Relaxed structures: P63/mmc BaAgSb(11-20) on P-3m1 CaMg2Sb2(0001)

1 cell of BaAgSb(11-20) on 4 of CaMg2Sb2(0001), with [1-100] along [1-100]; the film is strained by +1.0% and −4.0% in the plane and +1.3% along its normal. The learned potential PET-MAD placed the film on the substrate, for up to three pairs of terminations. DFT then relaxed up to 6 Å on each side of the interface, with the rest of the substrate held and the rest of the film rigid, and the same atoms of each slab alone.

The interface (20 Ag, 20 Ba, 12 Ca, 24 Mg and 44 Sb atoms), relaxed in r2SCAN+rVV10:
120
Lattice="0 8.0572 0 -9.3036 0 0 0 0 60.48" pbc="T T F"
Mg -6.981 1.347 7.826
Mg -2.329 1.347 7.826
Mg -4.655 5.376 7.826
Mg -0.003 5.376 7.826
Sb -4.653 2.689 8.42
Sb -0.001 2.689 8.42
Sb -6.979 6.717 8.42
Sb -2.327 6.717 8.42
Ca -9.3 0.002 10.377
Ca -4.648 0.002 10.377
Ca -6.974 4.031 10.377
Ca -2.322 4.031 10.377
Sb -6.978 1.343 12.203
Sb -2.326 1.343 12.203
Sb -4.652 5.371 12.203
Sb 0 5.371 12.203
Mg -4.652 2.686 13.13
Mg 0 2.686 13.13
Mg -6.978 6.714 13.13
Mg -2.326 6.714 13.13
Mg -6.978 1.343 15.109
Mg -2.326 1.343 15.109
Mg -4.652 5.371 15.109
Mg 0 5.371 15.109
Sb -4.652 2.686 16.036
Sb 0 2.686 16.036
Sb -6.978 6.714 16.036
Sb -2.326 6.714 16.036
Ca -4.652 0 17.889
Ca 0 0 17.889
Ca -6.978 4.029 17.889
Ca -2.326 4.029 17.889
Sb -6.978 1.343 19.741
Sb -2.326 1.343 19.741
Sb -4.652 5.371 19.741
Sb 0 5.371 19.741
Mg -4.652 2.686 20.669
Mg 0 2.686 20.669
Mg -6.978 6.714 20.669
Mg -2.326 6.714 20.669
Mg -6.978 1.343 22.647
Mg -2.326 1.343 22.647
Mg -4.652 5.371 22.647
Mg 0 5.371 22.647
Sb -4.652 2.688 23.538
Sb 0 2.685 23.614
Sb -6.997 6.715 23.57
Sb -2.307 6.715 23.57
Ca -4.652 8.025 25.329
Ca -6.973 4.074 25.399
Ca -2.333 4.074 25.399
Ca 0 7.975 25.473
Sb -2.373 1.37 27.15
Sb -4.654 5.366 27.129
Sb -6.93 1.37 27.15
Mg -4.651 2.696 27.735
Sb -0.001 5.438 27.826
Mg 0 2.5 28.039
Mg -2.586 6.966 28.448
Mg -6.719 6.969 28.452
Ag -9.299 6.663 30.334
Ag -4.65 1.279 30.379
Ba -6.987 3.911 30.411
Ba -2.313 3.912 30.414
Sb -9.303 1.321 30.606
Sb -4.65 6.648 30.577
Sb -4.649 2.643 32.808
Sb -9.301 5.352 32.846
Ba -6.995 8.006 32.883
Ba -2.304 8.006 32.884
Ag -9.299 2.651 32.965
Ag -4.65 5.336 32.976
Ag -4.649 1.336 35.345
Sb 0 1.307 35.345
Ba -6.975 3.987 35.346
Ba -2.324 3.986 35.346
Ag -9.297 6.642 35.346
Sb -4.647 6.671 35.346
Ag -9.297 2.614 37.8
Sb -4.647 2.642 37.799
Sb 0 5.336 37.798
Ag -4.649 5.364 37.798
Ba -6.975 8.016 37.799
Ba -2.324 8.015 37.799
Ag -4.649 1.336 40.251
Sb 0 1.307 40.251
Ba -6.975 3.987 40.252
Ba -2.324 3.986 40.252
Ag -9.297 6.642 40.253
Sb -4.647 6.671 40.253
Ag -9.297 2.614 42.706
Sb -4.647 2.642 42.706
Sb 0 5.336 42.704
Ag -4.649 5.364 42.705
Ba -6.975 8.016 42.705
Ba -2.324 8.015 42.705
Ag -4.649 1.336 45.158
Sb 0 1.307 45.157
Ba -6.975 3.987 45.159
Ba -2.324 3.986 45.158
Ag -9.297 6.642 45.159
Sb -4.647 6.671 45.159
Ag -9.297 2.614 47.612
Sb -4.647 2.642 47.612
Sb 0 5.336 47.61
Ag -4.649 5.364 47.611
Ba -6.975 8.016 47.612
Ba -2.324 8.015 47.611
Sb 0 1.232 50.06
Ag -4.648 1.446 50.09
Ba -6.975 3.991 50.072
Ba -2.325 3.988 50.068
Ag -9.299 6.538 50.09
Sb -4.649 6.749 50.062
Ag -9.284 2.905 52.194
Ag -4.631 5.076 52.197
Ba -6.98 8.004 52.459
Ba -2.327 8.029 52.459
Sb -4.675 2.465 52.66
Sb -0.023 5.514 52.663

The strained slab of P63/mmc BaAgSb(11-20) alone (20 Ag, 20 Ba and 20 Sb atoms), relaxed in r2SCAN+rVV10:
60
Lattice="0 8.0572 0 -9.3036 0 0 0 0 35.84" pbc="T T F"
Sb -0.02 1.481 6.771
Sb -4.672 6.533 6.772
Ba -6.977 3.994 6.956
Ba -2.325 4.02 6.957
Ag -4.637 1.085 7.202
Ag -9.287 6.93 7.202
Ag 0.001 2.53 9.312
Sb -4.648 2.745 9.345
Sb -9.299 5.269 9.346
Ag -4.652 5.484 9.313
Ba -6.973 8.037 9.315
Ba -2.322 8.033 9.313
Sb 0 1.325 11.789
Ag -4.649 1.354 11.79
Ba -6.975 4.006 11.791
Ba -2.323 4.004 11.791
Ag -9.297 6.66 11.791
Sb -4.647 6.689 11.791
Ag -9.297 2.632 14.244
Sb -4.647 2.66 14.244
Ag -4.649 5.382 14.243
Sb 0 5.354 14.242
Ba -6.975 8.034 14.244
Ba -2.323 8.033 14.244
Sb 0 1.325 16.695
Ag -4.649 1.354 16.696
Ba -6.975 4.006 16.697
Ba -2.323 4.004 16.697
Ag -9.297 6.66 16.697
Sb -4.647 6.689 16.697
Ag -4.649 5.382 19.149
Sb 0 5.354 19.148
Ba -6.975 8.034 19.15
Ba -2.323 8.033 19.15
Ag -9.297 2.632 19.15
Sb -4.647 2.66 19.15
Sb 0 1.325 21.602
Ag -4.649 1.354 21.602
Ba -6.975 4.006 21.603
Ba -2.323 4.004 21.603
Ag -9.297 6.66 21.603
Sb -4.647 6.689 21.603
Ag -9.297 2.632 24.056
Sb -4.647 2.66 24.056
Ag -4.649 5.382 24.055
Sb 0 5.354 24.055
Ba -6.975 8.034 24.056
Ba -2.323 8.033 24.056
Sb 0 1.25 26.505
Ag -4.647 1.464 26.534
Ba -6.975 4.009 26.516
Ba -2.324 4.006 26.513
Ag -9.299 6.556 26.535
Sb -4.648 6.767 26.507
Ag -9.284 2.924 28.639
Ag -4.63 5.094 28.642
Ba -6.979 8.022 28.903
Ba -2.327 8.047 28.903
Sb -4.675 2.483 29.104
Sb -0.023 5.532 29.107
